Relaxed structures from a DFT study of these cases:
- a Si dangling bond (backed by three Si) with added F near the interface of Al2O3 on Si(001)
- a Si dangling bond (backed by three Si) near the interface of Al2O3 on Si(001)

They can include metastable forms and reference structures, such as a clean host or a free molecule. Learned potentials proposed many of the starting structures, and made any amorphous part.

A periodic cell (Al54FH4O93Si104, charge -1), relaxed in r2SCAN:
256
Lattice="10.8885 0 0 0 10.8885 0 0.0498 0.3116 31.9149" pbc="T T T"
O 4.062 7.123 0.081
Si 8.386 2.576 0.542
Si 0.249 5.304 0.512
Si 5.115 5.938 0.521
Si 6.009 10.42 0.486
Si 7.748 8.766 0.63
Si 10.717 0.442 0.693
Si 2.562 3.201 0.675
Si 3.066 8.27 0.716
Si 6.882 1.329 1.807
Si 1.4 6.967 1.804
Si 6.824 6.971 1.826
Si 9.575 4.173 1.857
Si 4.105 4.358 1.947
Si 9.501 9.702 1.888
Si 1.464 1.546 1.959
Si 4.311 9.707 2.011
Si 5.535 2.852 3.057
Si 8.229 5.603 3.154
Si 0.058 8.329 3.178
Si 2.916 0.234 3.297
Si 0.007 2.849 3.297
Si 2.712 5.652 3.314
Si 5.544 8.261 3.349
Si 8.197 0.134 3.352
Si 6.868 4.224 4.506
Si 1.45 9.706 4.532
Si 1.349 4.252 4.635
Si 9.576 6.968 4.556
Si 9.573 1.499 4.676
Si 4.277 1.654 4.712
Si 4.109 6.966 4.67
Si 6.889 9.602 4.702
F 5.358 2.732 5.771
Si 5.488 5.567 5.942
Si 0.068 0.112 5.957
Si 5.499 0.065 6.004
Si 2.683 2.881 5.981
Si 8.2 2.883 5.972
Si 0.011 5.618 5.975
Si 2.737 8.334 5.974
Si 8.257 8.267 6.016
Si 1.375 1.492 7.347
Si 4.096 4.234 7.327
Si 9.557 4.234 7.339
Si 6.839 6.918 7.335
Si 1.396 6.963 7.342
Si 9.606 9.663 7.344
Si 6.858 1.481 7.356
Si 4.105 9.644 7.361
Si 2.754 0.139 8.706
Si 8.248 0.139 8.707
Si 0.018 2.857 8.707
Si 5.47 2.875 8.691
Si 2.774 5.602 8.698
Si 8.198 5.576 8.712
Si 0.054 8.32 8.711
Si 5.481 8.287 8.708
Si 4.12 1.508 10.041
Si 1.398 4.231 10.039
Si 6.869 9.659 10.046
Si 9.57 1.497 10.112
Si 6.837 4.212 10.072
Si 4.131 6.934 10.093
Si 9.56 6.972 10.05
Si 1.396 9.673 10.096
Si 5.519 0.17 11.37
Si 2.74 2.842 11.391
Si 0.035 5.607 11.379
Si 2.759 8.295 11.436
Si 8.207 8.309 11.446
Si 0.033 0.133 11.489
Si 8.169 2.849 11.453
Si 5.533 5.597 11.454
Si 4.157 4.165 12.705
Si 9.532 4.284 12.721
Si 4.181 9.685 12.687
Si 1.404 1.514 12.822
Si 6.824 1.473 12.849
Si 1.374 6.928 12.791
Si 6.899 6.955 12.865
Si 9.518 9.671 12.86
Si 2.817 5.513 14.016
Si 10.838 2.935 14.069
Si 5.523 8.413 14.113
Si 2.853 10.986 14.077
Si 5.443 2.851 14.18
Si 8.266 5.562 14.244
Si 10.871 8.268 14.181
Si 8.146 11.026 14.289
Si 4.142 6.966 15.272
Si 1.437 4.188 15.375
Si 1.429 9.668 15.383
Si 9.493 1.651 15.537
Si 4.096 1.465 15.577
Si 6.818 4.187 15.552
Si 9.589 6.935 15.702
Si 6.76 9.671 15.732
Si 0.458 0.603 16.43
Si 2.157 2.283 16.583
Si 2.665 8.132 16.629
Si 5.676 5.895 16.658
Si 0.513 5.801 16.768
Si 7.962 8.088 17.045
Si 5.583 0.421 17.108
Si 7.947 2.722 17.055
O 1.569 7.01 17.19
O 6.84 6.891 17.32
O 6.957 1.376 17.53
H 4.875 5.358 17.775
O 3.591 8.719 17.806
H 0.151 0.322 17.863
O 0.424 5.031 18.217
O 2.197 2.356 18.25
O 8.507 8.742 18.418
O 8.279 3.342 18.489
O 5.185 0.369 18.752
Al 1.608 0.851 19.287
Al 1.068 3.625 19.252
O 1.508 10.025 19.292
Al 7.015 0.884 19.418
Al 3.733 8.27 19.463
O 8.778 0.608 19.614
O 2.511 4.673 19.59
O 5.435 7.623 19.603
O 0.34 2.053 19.688
Al 1.167 6.049 19.747
O 5.436 4.695 19.835
O 7.928 5.617 19.867
Al 8.645 9.635 19.945
Al 6.266 6.163 20.025
O 2.254 7.473 20.016
O 10.696 7.207 20.098
Al 7.623 3.779 20.153
O 6.579 2.292 20.33
O 6.906 10.164 20.337
Al 4.431 0.202 20.432
Al 0.863 8.78 20.363
O 2.886 1.047 20.52
Al 9.828 1.604 20.634
Al 3.914 4.427 20.574
O 0.292 4.68 20.585
Al 9.128 6.633 20.71
O 4.282 9.395 20.721
O 10.175 9.627 20.811
Al 6.026 8.705 20.988
O 8.086 8.108 21.1
O 9.071 3.137 21.169
O 4.136 3.035 21.631
O 6.11 6.624 21.783
O 5.225 0.729 21.938
O 10.618 0.933 22.047
O 3.415 5.497 22.001
Al 2.812 1.909 22.066
Al 5.852 2.498 22.076
O 6.931 4.058 22.061
O 1.384 9.216 22.119
Al 10.446 4.434 22.151
O 9.092 5.691 22.239
O 1.524 3.117 22.377
Al 10.646 10.037 22.522
Al 4.658 6.466 22.754
O 6.222 9.136 22.753
O 7.373 1.668 22.913
Al 8.216 8.444 22.9
Al 6.674 10.93 22.915
Al 8.331 3.118 22.977
Al 2.181 4.644 22.974
O 0.728 5.605 23.064
Al 7.229 5.575 23.104
O 10.005 8.303 23.186
O 2.182 0.896 23.345
O 3.987 7.961 23.269
O 8.361 10.219 23.251
Al 2.436 8.774 23.415
Al 0.431 1.806 23.521
O 10.075 3.169 23.453
O 5.301 2.727 23.972
O 5.493 5.567 23.986
Al 10.913 6.991 23.956
O 7.661 7.147 23.964
O 10.754 10.825 24.248
O 7.957 4.346 24.313
Al 4.989 9.179 24.284
O 3.004 4.113 24.415
O 5.747 10.829 24.512
O 1.473 7.846 24.579
Al 4.758 4.202 24.711
O 3.216 9.766 24.723
Al 9.138 10.494 24.841
Al 2.16 0.452 25.101
Al 5.086 1.424 25.102
O 1.05 2.062 25.302
O 10.25 6.161 25.361
Al 8.876 5.058 25.6
O 5.715 8.282 25.647
O 3.458 1.582 25.719
Al 7.405 7.677 25.655
O 8.551 9.055 25.697
Al 2.316 3.178 25.864
O 8.565 0.625 26.181
Al 2.006 8.44 26.205
O 7.72 6.09 26.445
O 1.443 10.222 26.436
O 4.486 4.343 26.486
O 1.851 4.935 26.504
O 5.887 2.029 26.568
O 9.882 4.219 26.811
O 3.473 7.436 26.761
Al 0.289 5.742 26.915
Al 3.378 5.701 27.067
Al 7.366 1.38 27.181
O 0.806 7.521 27.179
Al 5.184 8.106 27.415
Al 8.231 9.754 27.366
Al 4.724 2.867 27.681
O 7.261 8.284 27.675
O 2.723 2.913 27.751
Al 0.417 10.856 27.754
Al 9.688 2.977 28.001
O 9.94 9.719 27.951
O 7.973 2.656 28.179
Al 7.621 6.584 28.173
O 7.056 10.889 28.207
O 10.618 1.511 28.341
O 5.659 6.543 28.259
O 4.686 9.435 28.356
O 9.45 6.875 28.511
Al 10.648 8.129 28.48
O 0.536 5.225 28.677
O 4.429 1.356 28.764
Al 1.913 4.194 28.949
O 3.317 5.284 28.852
O 1.808 10.935 28.929
Al 2.701 1.542 28.953
O 5.604 3.782 28.951
Al 5.454 10.754 29.117
O 7.969 5.225 29.292
Al 5.006 5.406 29.419
Al 7.284 3.641 29.533
Al 9.824 5.408 29.619
O 9.927 3.52 29.68
O 1.646 2.672 29.913
O 0.581 8.584 29.871
Al 10.845 2.066 30.204
Al 1.413 9.94 30.382
O 5.706 10.911 30.827
O 0.401 0.415 31.033
O 5.545 5.565 31.024
O 7.555 3.151 31.141
O 10.307 6.036 31.153
H 8.224 8.704 31.159
H 3.441 2.896 31.512
O 2.648 9.619 31.485
O 9.812 1.99 31.867
O 1.506 4.565 31.896

A periodic cell (Al54FH4O93Si104, charge +1), relaxed in r2SCAN:
256
Lattice="10.8885 0 0 0 10.8885 0 0.0498 0.3116 31.9149" pbc="T T T"
O 1.458 4.219 0.034
O 4.051 7.076 0.099
Si 8.379 2.565 0.531
Si 0.246 5.271 0.512
Si 5.123 5.9 0.508
Si 6.025 10.406 0.472
Si 7.757 8.736 0.607
Si 10.71 0.429 0.651
Si 2.57 3.149 0.658
Si 3.054 8.237 0.693
Si 6.885 1.311 1.822
Si 1.401 6.936 1.783
Si 6.829 6.948 1.809
Si 9.525 9.668 1.837
Si 1.437 1.533 1.944
Si 9.578 4.143 1.866
Si 4.125 4.292 1.933
Si 4.33 9.658 1.978
Si 5.531 2.81 3.126
Si 8.221 5.569 3.147
Si 0.055 8.292 3.146
Si 2.856 0.137 3.203
Si 8.254 0.113 3.302
Si 0.02 2.838 3.316
Si 2.722 5.597 3.254
Si 5.566 8.242 3.337
Si 6.875 4.181 4.519
Si 9.585 6.938 4.538
Si 1.437 9.661 4.522
Si 4.158 1.519 4.573
Si 1.399 4.229 4.633
Si 4.141 6.875 4.593
Si 6.942 9.606 4.647
Si 9.585 1.472 4.671
Si 5.572 0.163 5.904
Si 5.514 5.518 5.924
Si 2.753 8.232 5.872
Si 0.081 0.092 5.961
Si 2.792 2.867 5.962
Si 8.205 2.865 5.969
Si 0.041 5.606 5.966
Si 8.28 8.259 5.993
Si 4.431 9.355 7.021
Si 1.358 1.549 7.313
Si 4.135 4.228 7.32
Si 9.566 4.235 7.328
Si 6.93 6.833 7.296
Si 1.411 6.967 7.347
Si 9.604 9.661 7.34
Si 6.855 1.51 7.361
F 3.437 10.149 8.223
Si 8.239 0.143 8.693
Si 5.468 2.889 8.695
Si 10.892 2.884 8.713
Si 2.775 5.586 8.681
Si 8.242 5.551 8.73
Si 5.603 8.186 8.665
Si 0.053 8.34 8.717
Si 2.439 0.443 9.041
Si 1.384 4.257 10.047
Si 6.853 9.676 10.026
Si 9.535 1.521 10.111
Si 4.111 1.616 10.134
Si 6.828 4.236 10.08
Si 4.116 6.957 10.052
Si 9.558 6.996 10.061
Si 1.255 9.699 10.227
Si 5.49 0.174 11.374
Si 0.024 5.633 11.39
Si 5.509 5.633 11.447
Si 2.747 8.321 11.431
Si 8.185 8.333 11.448
Si 2.703 2.921 11.463
Si 8.144 2.87 11.463
Si 10.813 0.175 11.578
Si 4.144 4.227 12.742
Si 9.517 4.303 12.725
Si 4.159 9.699 12.699
Si 1.363 6.953 12.797
Si 1.371 1.542 12.852
Si 6.798 1.486 12.853
Si 6.881 6.976 12.866
Si 9.447 9.685 12.917
Si 2.796 5.554 14.047
Si 10.811 2.963 14.092
Si 5.508 8.432 14.121
Si 2.828 11.005 14.085
Si 5.42 2.872 14.184
Si 8.248 5.58 14.245
Si 10.85 8.288 14.19
Si 8.094 0.157 14.324
Si 4.125 7 15.291
Si 1.419 4.209 15.39
Si 1.404 9.693 15.39
Si 9.463 1.671 15.543
Si 4.074 1.483 15.58
Si 6.801 4.202 15.552
Si 9.573 6.948 15.705
Si 6.723 9.687 15.757
Si 0.423 0.62 16.437
Si 2.133 2.294 16.591
Si 2.647 8.165 16.644
Si 5.658 5.909 16.664
Si 0.497 5.821 16.784
Si 7.948 8.102 17.05
Si 5.56 0.44 17.126
Si 7.924 2.736 17.064
O 1.547 7.04 17.175
O 6.834 6.897 17.303
O 6.937 1.391 17.524
H 4.857 5.361 17.775
O 3.584 8.746 17.809
H 0.107 0.32 17.86
O 2.191 2.359 18.248
O 0.417 5.045 18.219
O 8.505 8.758 18.406
O 8.27 3.364 18.483
O 5.166 0.381 18.755
Al 1.607 0.859 19.307
Al 1.056 3.636 19.265
O 1.491 10.036 19.269
Al 7.011 0.89 19.432
Al 3.74 8.274 19.464
O 8.773 0.619 19.607
O 2.503 4.679 19.588
O 5.442 7.633 19.582
O 0.333 2.059 19.683
O 5.424 4.709 19.82
Al 1.167 6.057 19.769
O 7.925 5.629 19.862
Al 8.642 9.644 19.946
Al 6.262 6.171 20.025
O 2.254 7.483 20.002
O 10.695 7.215 20.097
Al 7.622 3.793 20.162
O 6.575 2.306 20.325
O 6.899 10.167 20.325
Al 4.426 0.201 20.446
Al 0.859 8.791 20.355
O 2.883 1.048 20.527
Al 9.823 1.61 20.636
Al 3.909 4.434 20.572
O 0.284 4.686 20.587
Al 9.126 6.642 20.71
O 4.284 9.392 20.724
O 10.175 9.642 20.804
Al 6.031 8.702 20.989
O 8.087 8.12 21.092
O 9.068 3.143 21.167
O 4.136 3.042 21.625
O 6.104 6.648 21.773
O 5.228 0.736 21.939
O 10.617 0.94 22.045
O 3.412 5.505 21.997
Al 2.815 1.92 22.07
Al 5.85 2.507 22.073
O 6.929 4.071 22.054
O 1.387 9.221 22.107
Al 10.443 4.444 22.157
O 9.088 5.698 22.238
O 1.529 3.128 22.382
Al 10.65 10.043 22.518
Al 4.657 6.476 22.748
O 6.231 9.144 22.75
O 7.371 1.678 22.909
Al 8.215 8.456 22.896
Al 6.679 10.937 22.918
Al 8.33 3.126 22.977
Al 2.181 4.657 22.978
O 0.727 5.616 23.058
Al 7.231 5.585 23.102
O 10.005 8.312 23.178
O 2.179 0.9 23.335
O 3.991 7.97 23.264
O 8.366 10.229 23.253
Al 2.438 8.778 23.406
Al 0.43 1.813 23.517
O 10.074 3.177 23.453
Al 10.913 7.002 23.949
O 5.296 2.739 23.963
O 5.497 5.579 23.977
O 7.665 7.155 23.96
O 10.765 10.825 24.246
O 7.954 4.354 24.311
Al 4.992 9.183 24.281
O 3.001 4.146 24.432
O 5.752 10.832 24.511
O 1.476 7.848 24.572
Al 4.766 4.216 24.706
O 3.216 9.767 24.719
Al 9.15 10.49 24.84
Al 2.158 0.445 25.085
Al 5.087 1.428 25.085
O 1.047 2.062 25.301
O 10.263 6.164 25.358
Al 8.88 5.067 25.591
Al 7.411 7.685 25.648
O 5.722 8.293 25.648
O 3.458 1.579 25.692
O 8.568 9.052 25.702
Al 2.329 3.158 25.846
O 8.582 0.618 26.189
Al 2.013 8.444 26.194
O 7.732 6.103 26.445
O 1.448 10.223 26.429
O 4.514 4.353 26.482
O 5.89 2.022 26.557
O 1.859 4.904 26.576
O 9.881 4.23 26.81
O 3.481 7.442 26.751
Al 0.288 5.753 26.913
Al 3.411 5.71 27.054
Al 7.368 1.373 27.169
O 0.812 7.526 27.183
Al 5.196 8.115 27.414
Al 8.244 9.755 27.366
O 2.76 2.889 27.718
Al 4.742 2.867 27.669
O 7.261 8.294 27.683
Al 0.419 10.866 27.727
Al 9.68 2.98 27.984
O 9.953 9.727 27.966
O 7.972 2.649 28.173
Al 7.626 6.594 28.17
O 7.063 10.891 28.21
O 10.63 1.525 28.323
O 5.667 6.546 28.258
O 4.685 9.424 28.381
O 9.444 6.896 28.539
Al 10.657 8.135 28.487
O 0.519 5.236 28.683
O 4.448 1.354 28.772
Al 1.917 4.202 28.819
O 3.33 5.283 28.836
Al 2.718 1.543 28.933
O 1.813 10.941 28.918
O 5.614 3.774 28.95
Al 5.465 10.754 29.104
O 7.969 5.226 29.293
Al 5.014 5.396 29.399
Al 7.295 3.637 29.523
Al 9.819 5.41 29.61
O 9.911 3.511 29.68
O 1.659 2.705 29.867
O 0.58 8.573 29.897
Al 10.872 2.078 30.15
Al 1.427 9.938 30.355
O 5.722 10.906 30.828
O 0.423 0.435 31.012
O 5.548 5.542 31.017
H 8.223 8.672 31.138
O 7.538 3.158 31.152
O 10.291 6.001 31.172
H 3.419 2.814 31.498
O 2.638 9.614 31.497
O 9.793 1.971 31.876

A periodic cell (Al54FH4O93Si104, net moment 1 μB), relaxed in r2SCAN:
256
Lattice="10.8885 0 0 0 10.8885 0 0.0498 0.3116 31.9149" pbc="T T T"
O 1.442 4.241 0.034
O 4.048 7.147 0.067
Si 8.39 2.593 0.541
Si 0.239 5.303 0.525
Si 5.106 5.968 0.502
Si 6.016 10.442 0.488
Si 7.748 8.777 0.638
Si 10.719 0.451 0.665
Si 2.569 3.201 0.686
Si 3.044 8.278 0.71
Si 6.884 1.352 1.823
Si 1.394 6.968 1.807
Si 6.804 6.992 1.837
Si 9.573 4.177 1.88
Si 4.105 4.399 1.938
Si 9.527 9.704 1.858
Si 1.448 1.555 1.956
Si 4.323 9.694 1.995
Si 5.551 2.926 3.061
Si 2.867 0.169 3.235
Si 8.216 5.616 3.158
Si 0.052 8.328 3.172
Si 8.242 0.151 3.317
Si 0.023 2.862 3.318
Si 2.712 5.665 3.316
Si 5.534 8.277 3.373
Si 4.185 1.664 4.48
Si 6.871 4.24 4.533
Si 9.572 6.967 4.567
Si 1.433 9.681 4.561
Si 9.584 1.506 4.68
Si 1.391 4.241 4.657
Si 4.107 6.959 4.687
Si 6.941 9.62 4.662
Si 5.792 0.467 5.685
Si 0.074 0.119 5.97
Si 2.787 2.862 5.966
Si 8.236 2.933 5.959
Si 5.492 5.553 5.952
Si 10.895 5.592 5.975
Si 2.661 8.246 5.982
Si 8.255 8.275 6.025
F 4.544 10.603 6.67
Si 1.42 1.479 7.34
Si 4.132 4.216 7.329
Si 9.568 4.248 7.349
Si 6.848 6.907 7.338
Si 6.936 1.59 7.36
Si 1.349 6.91 7.37
Si 9.611 9.659 7.35
Si 3.759 9.348 7.687
Si 8.231 0.132 8.688
Si 0.031 2.844 8.68
Si 5.463 2.853 8.691
Si 2.767 5.565 8.691
Si 8.189 5.564 8.718
Si 5.499 8.235 8.741
Si 0.027 8.297 8.731
Si 2.616 0.113 8.841
Si 4.105 1.474 10.044
Si 1.392 4.204 10.039
Si 6.857 9.657 10.048
Si 9.559 1.49 10.094
Si 6.826 4.196 10.075
Si 4.117 6.893 10.104
Si 9.536 6.955 10.066
Si 1.298 9.631 10.189
Si 5.506 0.152 11.379
Si 2.731 2.818 11.391
Si 8.16 2.834 11.444
Si 0.028 5.589 11.376
Si 2.74 8.263 11.442
Si 10.848 0.122 11.533
Si 5.518 5.561 11.468
Si 8.186 8.301 11.451
Si 4.139 4.137 12.715
Si 9.522 4.267 12.717
Si 4.163 9.66 12.686
Si 1.383 1.496 12.823
Si 6.814 1.459 12.85
Si 1.36 6.903 12.802
Si 6.88 6.939 12.866
Si 9.47 9.653 12.895
Si 2.802 5.489 14.023
Si 10.824 2.92 14.07
Si 5.507 8.396 14.116
Si 2.834 10.966 14.072
Si 5.428 2.83 14.182
Si 8.255 5.548 14.238
Si 10.854 8.25 14.185
Si 8.114 11.01 14.31
Si 4.126 6.947 15.272
Si 1.421 4.169 15.38
Si 1.413 9.652 15.383
Si 9.479 1.636 15.536
Si 6.805 4.171 15.544
Si 4.08 1.442 15.574
Si 9.575 6.916 15.704
Si 6.733 9.655 15.744
Si 0.439 0.584 16.433
Si 2.143 2.261 16.583
Si 2.653 8.119 16.629
Si 5.663 5.877 16.656
Si 0.501 5.787 16.773
Si 7.948 8.072 17.047
Si 5.568 0.408 17.114
Si 7.934 2.711 17.052
O 1.555 6.999 17.186
O 6.829 6.87 17.315
O 6.945 1.365 17.523
H 4.861 5.332 17.768
O 3.588 8.707 17.797
H 0.126 0.295 17.861
O 2.198 2.341 18.246
O 0.418 5.018 18.218
O 8.499 8.732 18.412
O 8.266 3.341 18.478
O 5.174 0.362 18.752
Al 1.612 0.844 19.293
Al 1.07 3.618 19.254
O 1.513 10.018 19.28
Al 7.013 0.879 19.419
Al 3.736 8.266 19.457
O 8.776 0.606 19.606
O 2.515 4.667 19.579
O 5.44 7.624 19.589
O 0.34 2.046 19.682
Al 1.172 6.042 19.749
O 5.441 4.694 19.826
O 7.932 5.617 19.859
Al 8.645 9.632 19.939
Al 6.27 6.165 20.015
O 2.257 7.467 20.008
Al 7.619 3.78 20.148
O 10.7 7.201 20.091
O 6.577 2.289 20.326
O 6.904 10.16 20.331
Al 0.865 8.775 20.355
Al 4.429 11.082 20.436
O 2.887 1.041 20.522
Al 9.826 1.602 20.628
Al 3.918 4.424 20.566
O 0.304 4.672 20.588
Al 9.13 6.634 20.703
O 4.282 9.386 20.721
O 10.179 9.627 20.8
Al 6.028 8.698 20.984
O 8.091 8.109 21.093
O 9.069 3.136 21.16
O 4.14 3.034 21.625
O 6.112 6.632 21.772
O 5.225 0.727 21.938
O 10.618 0.932 22.041
O 3.418 5.495 21.993
Al 2.821 1.906 22.066
Al 5.853 2.498 22.07
O 6.932 4.06 22.055
Al 10.446 4.438 22.149
O 1.388 9.212 22.109
O 9.094 5.692 22.233
O 1.535 3.112 22.386
Al 10.653 10.037 22.513
Al 4.661 6.468 22.743
O 6.228 9.136 22.749
O 7.373 1.669 22.91
Al 8.219 8.447 22.893
Al 6.677 10.93 22.913
Al 8.332 3.12 22.971
Al 2.185 4.646 22.971
O 0.731 5.606 23.059
Al 7.233 5.578 23.096
O 10.009 8.306 23.177
O 2.185 0.887 23.336
O 3.993 7.963 23.264
O 8.364 10.22 23.252
O 10.076 3.17 23.446
Al 2.441 8.773 23.406
Al 0.434 1.807 23.511
Al 10.918 6.996 23.945
O 5.301 2.733 23.966
O 5.499 5.574 23.977
O 7.668 7.149 23.958
O 10.762 10.824 24.243
O 7.96 4.351 24.309
Al 4.994 9.178 24.279
O 3.006 4.137 24.426
O 5.749 10.828 24.509
O 1.478 7.845 24.571
Al 4.767 4.211 24.705
O 3.217 9.758 24.726
Al 9.148 10.49 24.837
Al 2.162 0.447 25.089
Al 5.09 1.426 25.091
O 1.052 2.062 25.296
O 10.263 6.166 25.355
Al 8.883 5.068 25.589
Al 7.415 7.684 25.646
O 5.726 8.291 25.646
O 3.461 1.579 25.698
O 8.569 9.052 25.701
Al 2.329 3.165 25.849
O 8.573 0.617 26.186
Al 2.018 8.45 26.191
O 7.735 6.104 26.445
O 1.449 10.229 26.431
O 4.513 4.354 26.482
O 5.892 2.026 26.562
O 1.863 4.918 26.553
O 9.887 4.233 26.807
O 3.485 7.446 26.753
Al 0.295 5.756 26.91
Al 3.408 5.713 27.055
Al 7.371 1.38 27.176
O 0.815 7.531 27.176
Al 5.199 8.12 27.414
Al 8.244 9.762 27.364
O 2.753 2.901 27.726
Al 4.744 2.876 27.676
O 7.264 8.299 27.681
Al 0.423 10.875 27.735
Al 9.687 2.99 27.989
O 9.954 9.735 27.96
O 7.976 2.66 28.174
Al 7.63 6.6 28.169
O 7.067 10.898 28.216
O 10.632 1.534 28.327
O 5.669 6.551 28.252
O 4.693 9.437 28.374
O 9.451 6.901 28.529
Al 10.662 8.143 28.479
O 0.528 5.242 28.679
O 4.447 1.365 28.773
O 3.332 5.29 28.838
Al 2.717 1.553 28.942
Al 1.92 4.207 28.854
O 1.815 10.951 28.922
O 5.616 3.787 28.956
Al 5.467 10.763 29.115
O 7.974 5.237 29.291
Al 5.016 5.412 29.406
Al 7.3 3.649 29.527
Al 9.827 5.423 29.616
O 9.918 3.528 29.677
O 1.661 2.709 29.883
O 0.592 8.586 29.881
Al 10.867 2.092 30.171
Al 1.415 9.957 30.366
O 5.713 10.922 30.835
O 0.405 0.447 31.011
O 5.546 5.59 31.018
O 7.553 3.175 31.151
O 10.297 6.027 31.169
H 8.2 8.7 31.167
H 3.434 2.887 31.522
O 2.615 9.659 31.52
O 9.81 2.005 31.879
